Relaxed structures: amorphous SiO2/HfO2 with an oxide layer of 50% Al and 50% Be

Each slab has the added oxide between SiO2 below and HfO2 above. Learned potentials melted, quenched and relaxed it. DFT then relaxed only its middle, for up to 12 steps.

A slab (Al4Be4Hf24O106Si24), relaxed in r2SCAN:
162
Lattice="10.5 0 0 0 10.5 0 0 0 28" pbc="T T F"
O 0.8 4.905 5.234
O 2.121 7.28 5.218
O 3.674 9.359 5.523
O 4.831 1.484 5.628
O 0.813 2.128 5.58
O 10.127 7.461 5.589
O 3.021 3.514 5.695
Si 0.868 6.426 5.802
O 6.137 9.443 5.859
Si 1.425 3.586 5.983
O 0.05 10.174 5.992
Si 4.831 10.38 6.102
Si 3.241 7.932 6.19
Si 4.372 2.923 6.383
O 5.405 4.219 6.368
O 4.287 6.705 6.375
Si 9.913 8.779 6.543
O 6.742 6.724 6.611
Si 0.687 0.964 6.73
O 8.355 8.876 6.773
Si 6.857 8.357 6.855
Si 5.452 5.758 6.981
O 1.055 6.288 7.421
O 2.126 0.716 7.472
O 1.073 3.748 7.558
O 2.691 8.242 7.708
O 4.603 10.493 7.694
O 4.023 2.496 7.927
O 10.264 1.556 7.953
O 0.096 8.623 8.005
Si 3.498 0.993 8.325
Si 1.317 7.613 8.311
O 6.269 8.581 8.341
O 5.309 5.519 8.588
Si 0.381 2.865 8.712
O 9.505 3.69 9.029
O 3.363 0.747 9.88
O 1.295 7.405 9.927
Si 6.261 8.677 9.928
O 7.654 1.938 9.972
Si 6.062 5.471 10.019
O 1.164 2.636 10.091
Si 8.469 3.335 10.197
O 7.367 4.541 10.176
O 6.459 7.109 10.435
O 7.343 9.762 10.452
O 4.812 9.098 10.557
Si 4.284 0.076 11.024
Si 7.191 0.8 11.043
O 5.586 0.984 11.302
O 5.091 5.328 11.28
Si 0.678 7.209 11.446
O 9.442 3.081 11.507
Si 0.561 2.772 11.62
O 10.096 6.019 11.678
Be 5.498 6.673 11.794
O 10.458 8.612 12.037
O 3.316 0.01 12.293
O 8.002 1.031 12.373
O 0.943 1.346 12.368
O 1.208 3.897 12.51
O 1.74 6.725 12.591
O 6.012 7.272 13.021
Si 2.339 0.998 13.146
Al 0.608 5.402 13.057
O 3.112 2.416 13.397
Si 9.894 8.562 13.56
O 8.704 7.421 13.704
Al 8.585 1.096 13.965
Si 7.185 7.125 14.049
O 5.497 3.37 14.124
O 9.073 9.858 14.116
Be 6.765 4.235 14.196
O 2.136 0.178 14.512
Si 3.914 3.207 14.526
O 7.852 3.157 14.455
O 0.563 8.274 14.623
O 10.4 5.017 14.711
O 3.695 8.234 14.719
O 7.054 5.663 14.803
O 7.151 0.514 14.971
Al 2.096 8.982 14.982
O 9.835 1.836 15.146
Al 9.431 3.618 15.137
O 3.457 4.572 15.23
O 6.681 8.327 15.153
Be 7.915 9.664 15.313
Si 5.025 8.216 15.576
O 4.17 2.001 15.655
Hf 6.305 2.108 15.728
O 5.096 6.78 16.444
O 8.889 4.305 16.735
O 4.891 9.429 16.668
O 2.063 9.494 16.732
O 8.785 9.632 16.671
O 6.022 3.909 16.828
O 1.696 6.907 16.8
Hf 3.238 5.661 16.926
O 8.693 6.881 16.884
Hf 10.05 0.789 17.05
O 1.556 4.395 17.02
Hf 3.367 0.658 17.093
O 1.51 1.511 17.056
Hf 6.991 5.84 17.051
Hf 10.458 5.827 17.108
O 8.092 1.666 17.214
O 5.54 1.294 17.482
Be 6.93 0.98 18.255
Hf 8.695 8.508 18.332
Hf 1.531 3.076 18.448
O 6.803 7.479 18.361
Hf 1.721 8.436 18.385
O 3.386 2.167 18.538
Hf 5.193 3.125 18.548
Hf 8.525 3.292 18.518
O 3.507 7.4 18.506
O 10.458 7.399 18.543
Hf 5.124 8.583 18.528
O 10.208 2.149 18.582
O 3.707 4.717 18.659
O 10.42 9.956 18.707
O 10.355 4.718 18.875
O 7.087 4.874 18.862
O 3.478 10.005 18.874
O 6.994 10.018 18.875
O 6.918 2.247 19.252
O 1.709 3.632 20.524
O 5.207 3.634 20.526
O 8.708 3.629 20.528
O 1.709 8.881 20.54
O 5.207 8.882 20.54
O 8.708 8.878 20.538
O 1.709 0.907 20.727
O 5.212 0.907 20.729
O 8.709 0.901 20.732
O 1.708 6.159 20.724
O 5.214 6.159 20.729
O 8.711 6.157 20.725
Hf 3.46 5.047 21.01
Hf 6.961 5.045 21.013
Hf 10.459 5.044 21.01
Hf 3.459 10.294 21.023
Hf 6.958 10.292 21.025
Hf 10.461 10.292 21.023
Hf 1.71 2.383 22.109
Hf 5.21 2.382 22.11
Hf 8.71 2.378 22.112
Hf 1.71 7.625 22.119
Hf 5.211 7.628 22.121
Hf 8.711 7.625 22.119
O 3.46 1.236 22.54
O 6.96 1.233 22.545
O 10.46 1.234 22.541
O 3.456 3.675 22.48
O 6.956 3.671 22.482
O 10.462 3.673 22.48
O 3.46 6.48 22.539
O 6.965 6.478 22.543
O 10.459 6.479 22.54
O 3.458 8.92 22.495
O 6.955 8.919 22.496
O 10.46 8.92 22.495

A slab (Al4Be4Hf24O106Si24), relaxed in r2SCAN:
162
Lattice="10.5 0 0 0 10.5 0 0 0 28" pbc="T T F"
O 8.537 1.519 5.279
O 7.627 9.33 5.315
O 7.318 6.586 5.381
O 9.685 7.836 5.511
O 0.241 3.421 5.622
O 8.149 4.062 5.554
O 1.026 5.926 5.785
Si 9.214 2.897 5.938
O 5.529 4.662 5.926
Si 8.112 7.9 5.945
Si 7.677 0.293 6.01
Si 7.079 5.138 6.115
O 2.837 4.144 6.173
O 6.146 0.677 6.443
Si 1.261 4.443 6.423
Si 0.442 7.311 6.364
O 1.574 8.473 6.63
Si 4.309 4.074 6.852
O 4.557 2.524 7.164
O 8.451 0.153 7.427
O 9.367 2.627 7.536
O 7.882 7.853 7.566
O 7.405 5.312 7.707
Si 5.653 1.527 7.763
O 10.353 6.924 7.815
O 3.285 7.091 7.927
O 0.984 4.418 8.043
Si 2.449 8.462 8.013
Si 8.473 1.536 8.296
O 4.376 4.827 8.286
O 7.002 2.208 8.366
O 3.362 9.729 8.361
Si 7.291 6.694 8.555
Si 0.15 5.613 8.729
O 5.745 7.101 8.704
O 5.396 0.507 8.932
Si 4.351 6.326 8.862
O 1.301 8.345 9.214
Si 4.197 10.269 9.664
O 9.051 1.351 9.791
O 8.176 6.822 9.879
O 10.346 5.029 10.14
O 3.809 6.192 10.371
O 1.247 0.059 10.466
O 3.56 1.041 10.498
O 4.603 9.041 10.525
Si 0.613 9.069 10.53
O 9.511 9.458 10.659
O 1.449 2.635 10.902
Si 9.004 0.444 11.155
Si 2.121 1.183 11.182
O 6.76 5.278 11.236
Si 0.643 4.005 11.288
Si 7.518 6.678 11.412
O 1.808 5.043 11.633
O 7.484 0.552 11.763
Si 3.356 5.531 11.784
O 1.014 8.197 11.769
Be 5.278 8.649 11.817
O 6.57 7.866 11.872
O 9.958 1.044 12.349
O 10.013 3.758 12.336
O 4.354 4.433 12.341
O 8.817 6.559 12.407
Al 6.088 4.489 12.601
Be 1.352 7.111 12.694
O 2.296 0.723 12.813
O 7.122 3.038 12.848
O 2.962 6.747 12.803
Si 6.854 1.411 13.015
O 4.343 9.042 13.042
O 5.316 1.121 13.277
Al 0.625 0.641 13.612
Be 3.51 7.926 13.629
Al 3.946 0.132 13.653
Si 9.302 6.313 13.913
O 0.402 6.741 13.929
Hf 9.154 2.99 13.993
O 6.405 5.523 13.961
O 7.888 1.246 14.275
O 0.669 2.275 14.429
O 10.482 9.74 14.382
O 9.127 4.853 14.562
O 1.848 4.72 14.946
O 8.297 7.225 14.948
O 2.718 7.96 14.924
Si 6.718 6.531 15.134
Si 1.799 3.161 15.338
Al 1.667 6.495 15.328
O 5.588 7.662 15.313
O 3.172 2.323 15.366
O 3.859 10.324 15.403
Be 7.898 1.318 15.881
Hf 9.788 9.017 16.002
O 9.034 2.542 16.077
O 6.647 5.673 16.541
Hf 4.148 8.48 16.465
O 8.248 10.301 16.482
O 6.477 1.832 16.567
O 0.446 7.142 16.575
Hf 4.464 1.315 16.724
O 2.926 6.402 16.729
O 1.193 3.167 16.9
O 0.48 10.185 16.918
O 5.367 9.92 17.361
O 4.431 3.312 17.507
Hf 4.438 5.361 17.494
Hf 9.705 3.046 17.915
O 2.793 8.608 18.023
O 5.243 7.187 18.07
O 2.986 1.178 18.158
Hf 7.14 10.337 18.196
O 8.237 4.431 18.274
Hf 1.481 6.702 18.341
O 7.766 8.351 18.313
Hf 6.641 3.028 18.35
Hf 7.167 6.472 18.398
O 8.251 1.714 18.539
Hf 1.587 10.139 18.467
Hf 2.295 3.114 18.608
O 0.439 4.767 18.844
O 2.981 5.05 18.817
O 0.524 1.661 18.94
O 5.667 1.356 18.965
O 5.802 4.878 18.98
O 0.45 8.349 19.006
O 6.857 3.131 20.544
O 6.855 6.635 20.546
O 6.854 10.142 20.542
O 1.609 3.126 20.565
O 1.608 6.631 20.567
O 1.609 10.133 20.566
O 4.328 3.134 20.748
O 4.325 6.635 20.744
O 4.326 10.135 20.746
O 9.582 10.131 20.75
O 9.582 3.128 20.752
O 9.582 6.632 20.755
Hf 0.2 1.38 21.047
Hf 5.445 1.385 21.027
Hf 0.197 4.88 21.049
Hf 5.444 4.885 21.027
Hf 0.198 8.383 21.049
Hf 5.443 8.386 21.025
Hf 2.864 3.131 22.146
Hf 8.105 3.129 22.133
Hf 2.864 6.632 22.147
Hf 8.105 6.633 22.134
Hf 2.864 10.132 22.147
Hf 8.105 10.133 22.131
O 1.569 1.384 22.524
O 6.813 1.389 22.503
O 1.567 4.882 22.523
O 6.812 4.886 22.501
O 1.568 8.384 22.524
O 6.813 8.392 22.496
O 4.013 1.381 22.564
O 9.255 1.379 22.566
O 4.011 4.884 22.562
O 9.251 4.879 22.565
O 4.012 8.382 22.563
O 9.252 8.383 22.567

A slab (Al4Be4Hf24O106Si24), relaxed in r2SCAN:
162
Lattice="10.5 0 0 0 10.5 0 0 0 28" pbc="T T F"
O 0.289 7.352 5.317
O 8.168 8.371 5.315
O 5.524 9.154 5.447
O 7.539 0.433 5.475
O 8.546 5.795 5.524
O 2.95 8.216 5.522
Si 9.219 7.242 5.85
O 7.878 3.098 5.851
Si 7.068 9.426 5.917
O 3.415 0.221 6.177
O 9.895 1.526 6.244
O 10.325 4.081 6.222
Si 1.636 7.568 6.243
Si 4.06 9.236 6.176
Si 8.732 4.411 6.343
Si 8.265 1.59 6.352
O 1.94 2.366 6.37
Si 0.412 2.685 6.787
O 2.099 6.208 7.016
Si 2.875 1.327 7.221
O 1.203 8.597 7.433
O 9.375 7.399 7.467
O 7.112 9.356 7.549
O 4.313 8.902 7.727
O 7.849 1.303 7.931
O 4.19 2.051 7.867
O 8.316 4.594 7.887
O 6.39 6.73 8.105
Si 10.303 8.498 8.23
O 9.588 9.929 8.181
O 1.874 0.763 8.411
O 0.317 2.795 8.415
O 5.764 4.244 8.416
O 3.12 4.274 8.441
Si 2.657 5.803 8.491
Si 8.041 10.284 8.516
Si 6.991 5.264 8.627
Si 5.135 7.71 8.626
Si 4.426 3.384 8.77
O 3.954 6.67 8.946
Si 0.951 1.704 9.414
O 1.572 5.982 9.618
O 0.026 8.086 9.79
O 5.682 8.311 10.04
O 7.507 10.307 10.035
O 7.445 5.331 10.172
O 10.126 1.131 10.264
O 4.429 2.99 10.31
O 1.897 2.335 10.506
Si 0.59 6.776 10.573
O 9.959 5.733 10.903
O 8.918 3.358 11.227
Si 8.591 4.968 11.27
Si 6.954 0.29 11.461
O 5.654 1.205 11.58
Si 9.566 1.931 11.576
Si 5.368 8.276 11.636
Si 4.629 2.489 11.806
O 3.857 8.737 11.795
O 1.404 7.201 11.95
Be 1.871 2.141 11.961
O 8.251 1.012 12.214
O 6.546 9.415 12.331
Be 2.659 8.125 12.383
O 5.302 3.749 12.541
O 5.752 7.008 12.49
O 0.395 1.991 12.558
O 3.256 2.107 12.709
O 8.207 5.541 12.68
Al 6.937 6.29 13.541
Al 0.984 6.943 13.748
O 2.367 8.176 13.92
Be 7.135 9.188 13.927
Be 10.488 2.457 14.021
Si 5.67 3.704 14.146
O 10.089 7.862 14.064
Al 7.795 1.492 14.167
O 9.07 2.543 14.239
O 6.29 2.246 14.295
O 7.573 7.767 14.451
O 6.409 5.036 14.558
O 0.952 5.475 14.582
O 7.54 10.371 14.739
O 3.692 0.007 14.859
O 1.11 2.837 14.945
Si 2.429 9.466 14.939
O 1.071 10.336 14.919
O 4.264 3.648 14.984
Hf 2.924 2.121 15.063
Si 9.06 7.765 15.266
Hf 0.837 4.576 16.348
O 9.215 6.563 16.346
O 9.255 9.034 16.296
O 2.524 8.873 16.469
O 2.632 3.505 16.649
O 5.442 6.457 16.67
O 5.887 9.049 16.749
O 2.461 1.01 16.813
O 5.838 1.045 16.835
O 9.375 0.993 16.848
O 2.376 5.974 16.831
O 9.339 4.018 16.91
Hf 0.518 10.297 16.944
Hf 7.549 10.222 17.036
O 6.18 3.965 17.054
Hf 4.283 4.881 17.07
Hf 4.242 10.155 17.135
Al 7.768 4.617 17.526
O 0.583 8.664 18.141
Hf 2.33 7.368 18.248
Hf 5.839 7.534 18.213
Hf 9.52 2.398 18.332
O 0.777 3.408 18.314
Hf 9.405 7.42 18.27
Hf 2.467 2.323 18.396
Hf 5.987 2.35 18.371
O 7.737 8.628 18.362
O 4.053 8.624 18.466
O 4.21 3.408 18.56
O 7.69 6.056 18.601
O 7.591 0.826 18.744
O 0.694 0.871 18.72
O 0.563 6.199 18.73
O 4.139 0.847 18.784
O 7.777 3.337 18.786
O 4.109 6.09 18.783
O 2.399 1.991 20.416
O 5.896 1.988 20.414
O 9.399 1.986 20.414
O 2.392 7.239 20.41
O 5.898 7.237 20.412
O 9.401 7.237 20.412
O 2.397 4.713 20.605
O 5.899 4.711 20.606
O 9.398 4.708 20.601
O 2.398 9.965 20.607
O 5.898 9.961 20.604
O 9.398 9.961 20.603
Hf 0.649 0.581 20.897
Hf 4.149 0.582 20.898
Hf 7.649 0.579 20.896
Hf 0.647 5.831 20.894
Hf 4.148 5.829 20.893
Hf 7.65 5.828 20.894
Hf 2.397 3.246 21.998
Hf 5.898 3.244 21.997
Hf 9.398 3.244 21.996
Hf 2.396 8.493 21.994
Hf 5.897 8.494 21.994
Hf 9.398 8.493 21.995
O 0.648 1.953 22.37
O 4.149 1.954 22.371
O 7.647 1.952 22.366
O 0.646 4.395 22.423
O 4.147 4.396 22.423
O 7.649 4.394 22.424
O 0.647 7.202 22.368
O 4.144 7.204 22.361
O 7.65 7.202 22.364
O 0.647 9.644 22.424
O 4.148 9.644 22.424
O 7.647 9.643 22.423

A slab (Al4Be4Hf24O106Si24), relaxed in r2SCAN:
162
Lattice="10.5 0 0 0 10.5 0 0 0 28" pbc="T T F"
O 8.62 4.161 5.229
O 5.714 4.137 5.422
O 0.747 5.16 5.387
O 2.702 7.331 5.515
O 5.277 7.773 5.701
O 3.892 2.138 5.849
O 7.341 6.293 5.838
Si 7.195 4.681 5.9
Si 10.064 4.243 6.049
O 3.81 9.864 6.026
O 3.202 4.806 6.138
Si 2.022 5.938 6.104
Si 4.367 3.67 6.272
Si 3.845 8.242 6.269
O 0.061 2.708 6.398
O 7.486 8.92 6.487
Si 6.628 7.547 6.555
O 9.301 0.423 6.668
Si 3.911 0.792 6.807
Si 8.727 9.537 7.318
O 7.202 4.192 7.438
O 9.757 8.275 7.401
Si 9.943 1.676 7.522
O 9.688 4.899 7.5
O 1.394 6.51 7.487
O 2.667 0.768 7.818
O 5.21 1.019 7.803
O 4.679 3.568 7.861
O 3.847 7.892 7.873
O 6.277 7.185 8.122
Si 0.535 7.675 8.207
Si 8.517 4.153 8.357
O 8.979 2.593 8.474
O 1.433 8.998 8.451
O 0.371 0.977 8.654
Si 5.148 2.332 8.79
O 8.257 10.079 8.769
Si 1.675 0.043 8.855
Si 4.896 7.31 8.98
O 8.121 4.846 9.739
O 4.657 5.895 9.716
O 0.31 7.129 9.719
O 5.591 2.429 10.222
O 5.118 8.375 10.179
Si 8.204 9.938 10.37
O 1.806 0.19 10.477
O 2.357 5.564 10.604
O 10.457 4.857 10.85
O 8.293 8.374 10.756
O 9.57 0.079 10.906
Si 0.903 6.163 10.911
O 6.839 0.043 11.017
Si 3.877 5.544 11.132
Si 8.885 4.885 11.159
Si 0.509 0.531 11.464
O 0.333 2.1 11.802
Si 5.119 8.086 11.785
O 4.354 4.272 11.934
O 8.605 3.597 12.039
O 8.486 6.135 12.07
O 4.047 6.92 12.069
Si 8.12 7.691 12.206
Si 5.944 0.195 12.378
O 0.875 6.844 12.36
O 4.659 9.554 12.404
O 6.52 7.711 12.473
O 5.278 1.57 12.736
Be 4.939 3.091 12.729
Si 9.681 2.674 12.807
O 0.793 10.218 12.827
O 8.607 1.558 13.252
O 9.179 8.273 13.308
O 6.973 10.124 13.539
Hf 2.621 9.342 13.832
Al 0.052 7.148 13.867
Be 10.26 9.539 13.93
O 10.437 3.308 14.061
O 5.102 3.396 14.3
Si 7.986 0.6 14.352
O 0.884 8.56 14.538
O 3.668 8.166 14.828
O 2.873 0.395 14.924
O 9.354 10.438 14.996
Be 5.456 2.156 15.138
Al 4.673 4.789 15.195
O 10.108 6.14 15.168
O 6.848 1.324 15.342
O 5.615 6.285 15.391
O 3.15 5.56 15.539
Be 4.147 6.99 15.623
Al 0.065 3.096 15.731
O 4.681 1.83 16.535
O 9.093 2.379 16.505
O 1.117 1.86 16.584
O 0.757 4.318 16.818
Hf 2.865 0.551 16.868
O 5.099 4.331 16.857
O 8.09 7.236 16.851
O 8.153 4.725 17.022
O 4.633 9.831 16.996
O 1.117 9.872 17.008
Hf 9.924 0.556 17.13
Hf 9.854 6 17.076
O 8.064 10.12 17.142
Hf 6.261 0.523 17.198
Al 2.707 5.751 17.238
Hf 6.506 5.926 17.22
O 4.066 6.969 17.421
O 1.364 6.827 17.514
O 2.947 1.991 18.444
O 6.551 2.08 18.395
Hf 4.734 3.18 18.375
Hf 8.339 3.272 18.392
Hf 8.104 8.496 18.432
Hf 1.167 3.125 18.454
Hf 0.998 8.523 18.503
Hf 4.675 8.517 18.516
O 9.996 1.948 18.739
O 2.884 4.597 18.662
O 6.369 7.349 18.67
O 9.783 7.376 18.666
O 9.929 4.551 18.939
O 2.861 9.508 18.901
O 6.314 9.845 18.947
O 9.881 9.837 18.897
O 6.391 4.569 18.951
O 1.138 3.39 20.569
O 4.637 3.395 20.566
O 8.145 3.39 20.568
O 1.141 8.639 20.576
O 4.64 8.643 20.574
O 8.149 8.638 20.577
O 1.137 0.667 20.771
O 4.639 0.669 20.766
O 8.141 0.665 20.77
O 1.14 5.918 20.769
O 4.641 5.921 20.761
O 8.142 5.918 20.766
Hf 2.89 4.807 21.05
Hf 6.39 4.808 21.049
Hf 9.891 4.805 21.054
Hf 2.887 10.055 21.059
Hf 6.389 10.056 21.058
Hf 9.891 10.053 21.062
Hf 1.138 2.144 22.156
Hf 4.638 2.145 22.15
Hf 8.139 2.142 22.154
Hf 1.141 7.39 22.161
Hf 4.642 7.391 22.156
Hf 8.144 7.389 22.16
O 2.888 3.44 22.525
O 6.387 3.438 22.52
O 9.888 3.438 22.53
O 2.889 8.687 22.532
O 6.392 8.687 22.53
O 9.894 8.685 22.539
O 2.889 0.999 22.581
O 6.387 0.998 22.579
O 9.887 0.997 22.584
O 2.894 6.245 22.578
O 6.391 6.245 22.577
O 9.89 6.243 22.582

A slab (Al4Be4Hf24O106Si24), relaxed in r2SCAN:
162
Lattice="10.5 0 0 0 10.5 0 0 0 28" pbc="T T F"
O 6.755 5.609 5.381
O 3.919 6.022 5.372
O 9.316 6.219 5.389
O 10.026 8.776 5.388
O 8.464 3.611 5.556
O 1.366 6.71 5.554
O 8.96 0.891 5.77
Si 8.218 5.173 5.955
Si 10.4 7.28 5.956
O 2.693 2.35 6.068
O 5.055 3.831 6.122
Si 5.292 5.45 6.055
O 0.951 0.298 6.236
Si 9.948 10.167 6.238
Si 2.692 6.386 6.406
Si 8.991 2.382 6.475
Si 4.161 2.634 6.74
O 0.071 2.704 6.747
O 4.995 1.237 6.763
Si 1.38 1.749 6.834
O 3.12 7.67 7.3
O 5.401 6.365 7.422
O 5.299 9.043 7.374
O 2.547 5.173 7.499
O 8.339 5.241 7.574
O 10.437 7.407 7.587
O 9.418 9.768 7.736
O 8.08 2.36 7.829
Si 5.199 0.071 7.889
Si 4.609 7.704 7.957
O 3.86 3.095 8.262
O 1.715 1.569 8.397
O 6.625 0.3 8.597
Si 9.597 8.398 8.586
Si 3.162 4.442 8.827
O 3.906 0.121 8.867
O 8.208 7.57 8.855
Si 8.342 5.941 9.015
Si 7.266 1.743 9.054
O 4.518 4.982 9.544
O 4.573 7.673 9.501
Si 2.663 0.907 9.579
O 6.264 2.878 9.657
O 9.671 5.431 9.845
O 7.074 5.401 9.863
O 2.095 4.621 10.033
O 10.316 8.53 10.015
O 8.325 1.409 10.236
Si 5.869 4.39 10.173
O 1.536 10.429 10.23
O 3.251 1.755 10.826
Be 4.126 7.746 10.888
Si 0.474 9.579 11.04
Si 10.033 5.012 11.368
Si 2.34 5.472 11.423
O 3.346 6.641 11.591
O 4.621 9.002 11.606
Si 8.351 0.726 11.672
O 9.709 10.371 11.745
O 5.534 4.351 11.78
O 0.823 5.884 11.861
O 0.132 3.486 11.978
O 6.927 10.468 12.009
O 8.682 4.91 12.234
O 1.327 8.877 12.233
Be 3.599 1.461 12.271
O 2.844 4.209 12.523
Si 5.884 9.227 12.472
O 8.239 1.886 12.859
Be 1.407 3.446 12.931
Si 4.515 3.955 12.955
Al 9.115 3.427 13.061
O 6.724 8.033 13.116
O 2.681 0.641 13.228
O 4.693 2.327 13.17
Si 1.941 9.681 13.487
O 5.3 10.007 13.825
Hf 6.546 1.103 14.216
O 4.77 4.91 14.248
O 0.654 10.435 14.183
O 1.264 2.779 14.272
Be 1.732 1.308 14.448
Al 7.684 8.378 14.535
O 2.886 8.84 14.48
O 8.101 10.161 14.528
O 9.006 7.3 14.624
O 9.438 3.883 14.668
Al 9.75 10.417 15.191
O 6.859 2.668 15.253
Hf 4.559 9.067 15.514
Hf 9.061 5.651 15.64
Si 5.309 5.46 15.687
O 6.933 5.414 15.831
O 5.423 0.477 16.001
O 1.939 1.169 15.986
O 6.616 8.42 16.007
O 9.648 1.42 16.081
O 0.495 5.331 16.098
O 4.537 6.883 16.143
Hf 0.356 3.11 16.203
O 10.029 9.47 16.617
O 4.998 4.258 16.767
Hf 7.142 3.303 17.051
O 8.971 3.88 17.158
O 2.074 3.844 17.274
O 1.937 7.458 17.347
O 8.815 6.844 17.355
O 3.691 9.507 17.352
Al 1.629 5.621 17.459
Hf 2.053 0.52 17.747
O 7.494 1.263 17.686
Hf 7.2 7.877 17.902
Hf 9.348 0.473 18.023
Hf 5.432 0.687 17.983
O 3.581 1.7 18.147
Hf 10.434 7.871 18.074
O 0.527 1.822 18.245
Hf 3.895 7.447 18.221
Hf 3.846 3.74 18.295
O 3.2 5.664 18.516
O 5.849 6.48 18.535
O 5.778 2.695 18.61
O 8.579 9.179 18.598
O 5.878 9.338 18.645
O 0.484 6.008 18.737
O 0.824 9.624 18.716
O 4.563 0.698 20.277
O 9.814 0.703 20.275
O 4.567 4.199 20.278
O 9.817 4.204 20.276
O 4.569 7.704 20.28
O 9.82 7.696 20.278
O 1.838 0.698 20.471
O 7.088 0.699 20.474
O 1.842 4.199 20.473
O 7.092 4.2 20.472
O 1.847 7.698 20.471
O 7.094 7.697 20.473
Hf 0.724 2.449 20.758
Hf 5.974 2.449 20.761
Hf 0.726 5.949 20.762
Hf 5.978 5.948 20.762
Hf 0.727 9.447 20.758
Hf 5.975 9.447 20.762
Hf 3.309 0.697 21.86
Hf 8.559 0.699 21.859
Hf 3.31 4.196 21.861
Hf 8.561 4.199 21.861
Hf 3.313 7.697 21.863
Hf 8.563 7.697 21.862
O 4.601 2.448 22.23
O 9.851 2.451 22.227
O 4.604 5.946 22.231
O 9.855 5.948 22.233
O 4.604 9.449 22.235
O 9.853 9.451 22.226
O 2.16 2.446 22.288
O 7.411 2.45 22.289
O 2.163 5.949 22.291
O 7.414 5.948 22.291
O 2.162 9.446 22.287
O 7.413 9.447 22.288

A slab (Al4Be4Hf24O106Si24), relaxed in r2SCAN:
162
Lattice="10.5 0 0 0 10.5 0 0 0 28" pbc="T T F"
O 10.09 9.16 5.232
O 9.346 1.275 5.316
O 10.116 6.56 5.301
O 9.196 4.045 5.447
O 2.081 8.043 5.541
Si 0.441 7.893 5.813
O 7.469 5.895 5.982
Si 9.2 10.285 6.008
Si 9.087 5.543 6.093
O 4.703 9.292 6.132
O 7.614 9.796 6.104
Si 9.341 2.633 6.237
O 5.853 1.203 6.298
O 4.55 5.86 6.288
Si 3.198 8.731 6.613
Si 6.062 10.117 6.643
O 5.995 3.833 6.759
Si 6.083 5.442 6.755
O 0.166 2.857 7.139
Si 6.465 2.39 7.241
O 8.076 2.392 7.216
O 2.293 9.936 7.208
O 10.027 10.475 7.413
Si 3.392 6.002 7.49
O 0.282 7.858 7.455
O 1.754 5.787 7.556
O 9.614 5.577 7.669
O 3.493 7.612 7.766
Si 1.002 10.329 8.107
O 6.267 6.156 8.198
Si 0.398 6.431 8.265
O 6.15 9.936 8.26
O 3.85 4.76 8.459
O 1.461 1.271 8.689
Si 0.568 2.601 8.681
O 6.029 2.026 8.759
O 1.507 3.742 9.333
O 8.148 7.817 9.3
O 1.092 9.303 9.369
Si 6.301 0.593 9.457
Si 6.755 6.88 9.546
O 9.804 2.194 9.631
Si 2.983 4.284 9.792
O 0.035 6.548 9.852
O 7.797 0.46 10.029
O 5.619 7.637 10.35
O 7.718 5.814 10.468
Si 8.899 6.937 10.462
O 3.826 3.185 10.646
O 2.576 5.701 10.563
O 5.239 0.802 10.688
Si 9.143 1.105 10.669
Si 0.963 9.454 10.968
O 10.091 10.338 11.105
Si 1.23 6.35 11.213
Si 4.722 2.109 11.54
O 1.317 7.928 11.537
O 2.058 10.319 11.731
O 9.201 7.682 11.814
Be 5.408 8.197 11.767
O 8.797 1.927 12.004
O 0.336 5.325 11.965
O 5.896 2.796 12.413
O 4.403 9.176 12.353
O 3.696 1.377 12.67
O 6.533 7.645 12.777
Si 3.294 10.208 12.772
O 1.081 2.838 13.164
Al 8.248 8.151 13.175
Be 0.669 4.604 13.286
Hf 9.693 2.464 13.62
O 3.945 3.828 13.612
Al 2.726 2.643 13.787
O 6.18 5.096 13.786
Si 5.508 3.598 13.853
O 8.509 9.663 13.868
O 9.657 4.367 14.073
O 1.77 5.254 14.074
Si 6.426 6.636 14.09
O 2.725 10.119 14.281
O 8.075 6.763 14.399
O 8.941 1.666 15.238
O 6.013 2.811 15.153
Al 9.163 5.594 15.234
O 5.576 7.416 15.174
O 2.688 2.126 15.396
O 2.732 7.797 15.378
Al 8.253 10.464 15.354
Si 2.684 9.355 15.727
Hf 2.067 5.992 15.759
O 10.395 6.737 15.76
O 6.834 9.989 16.317
Be 5.996 2.221 16.592
O 8.467 4.703 16.608
O 3.59 4.807 16.624
O 1.346 9.636 16.651
O 4.024 9.693 16.661
O 9.318 10.002 16.692
O 1 4.44 16.782
Hf 5.846 8.221 16.972
O 0.607 1.996 17.097
Hf 2.555 2.908 17.119
Hf 9.227 2.711 17.267
Hf 9.98 8.095 17.26
O 7.362 1.81 17.406
O 6.138 6.228 17.448
O 4.682 1.996 17.452
O 7.905 7.854 17.466
O 1.524 7.073 17.833
O 4.118 7.357 18.096
Be 2.729 7.987 18.247
Hf 7.926 10.439 18.241
Hf 0.746 0.365 18.342
Hf 4.189 0.301 18.417
Hf 4.509 5.377 18.353
Hf 7.821 5.647 18.35
Hf 0.715 5.333 18.544
O 2.501 1.407 18.587
O 9.637 6.594 18.617
O 9.417 1.31 18.722
O 6.001 9.637 18.791
O 9.53 4.066 18.862
O 2.601 4.334 18.937
O 9.791 9.329 18.949
O 2.586 9.371 18.945
O 6.183 4.333 18.952
O 4.354 0.145 20.572
O 7.854 0.15 20.57
O 0.842 0.151 20.568
O 0.837 5.398 20.565
O 4.353 5.395 20.567
O 7.841 5.401 20.568
O 0.843 2.875 20.759
O 4.346 2.869 20.756
O 7.843 2.874 20.76
O 0.848 8.125 20.754
O 4.351 8.122 20.76
O 7.849 8.123 20.765
Hf 2.594 3.988 21.046
Hf 9.592 3.993 21.049
Hf 6.094 3.992 21.051
Hf 2.599 9.241 21.051
Hf 6.101 9.241 21.054
Hf 9.598 9.245 21.052
Hf 0.843 1.408 22.15
Hf 0.845 6.658 22.145
Hf 4.348 6.655 22.148
Hf 4.346 1.407 22.151
Hf 7.846 1.407 22.151
Hf 7.847 6.655 22.152
O 2.596 0.116 22.519
O 6.102 0.117 22.523
O 9.599 0.117 22.525
O 2.595 5.365 22.51
O 6.096 5.366 22.524
O 9.592 5.367 22.52
O 2.595 2.557 22.576
O 6.092 2.558 22.58
O 9.593 2.559 22.578
O 2.596 7.805 22.576
O 6.096 7.807 22.582
O 9.601 7.808 22.578
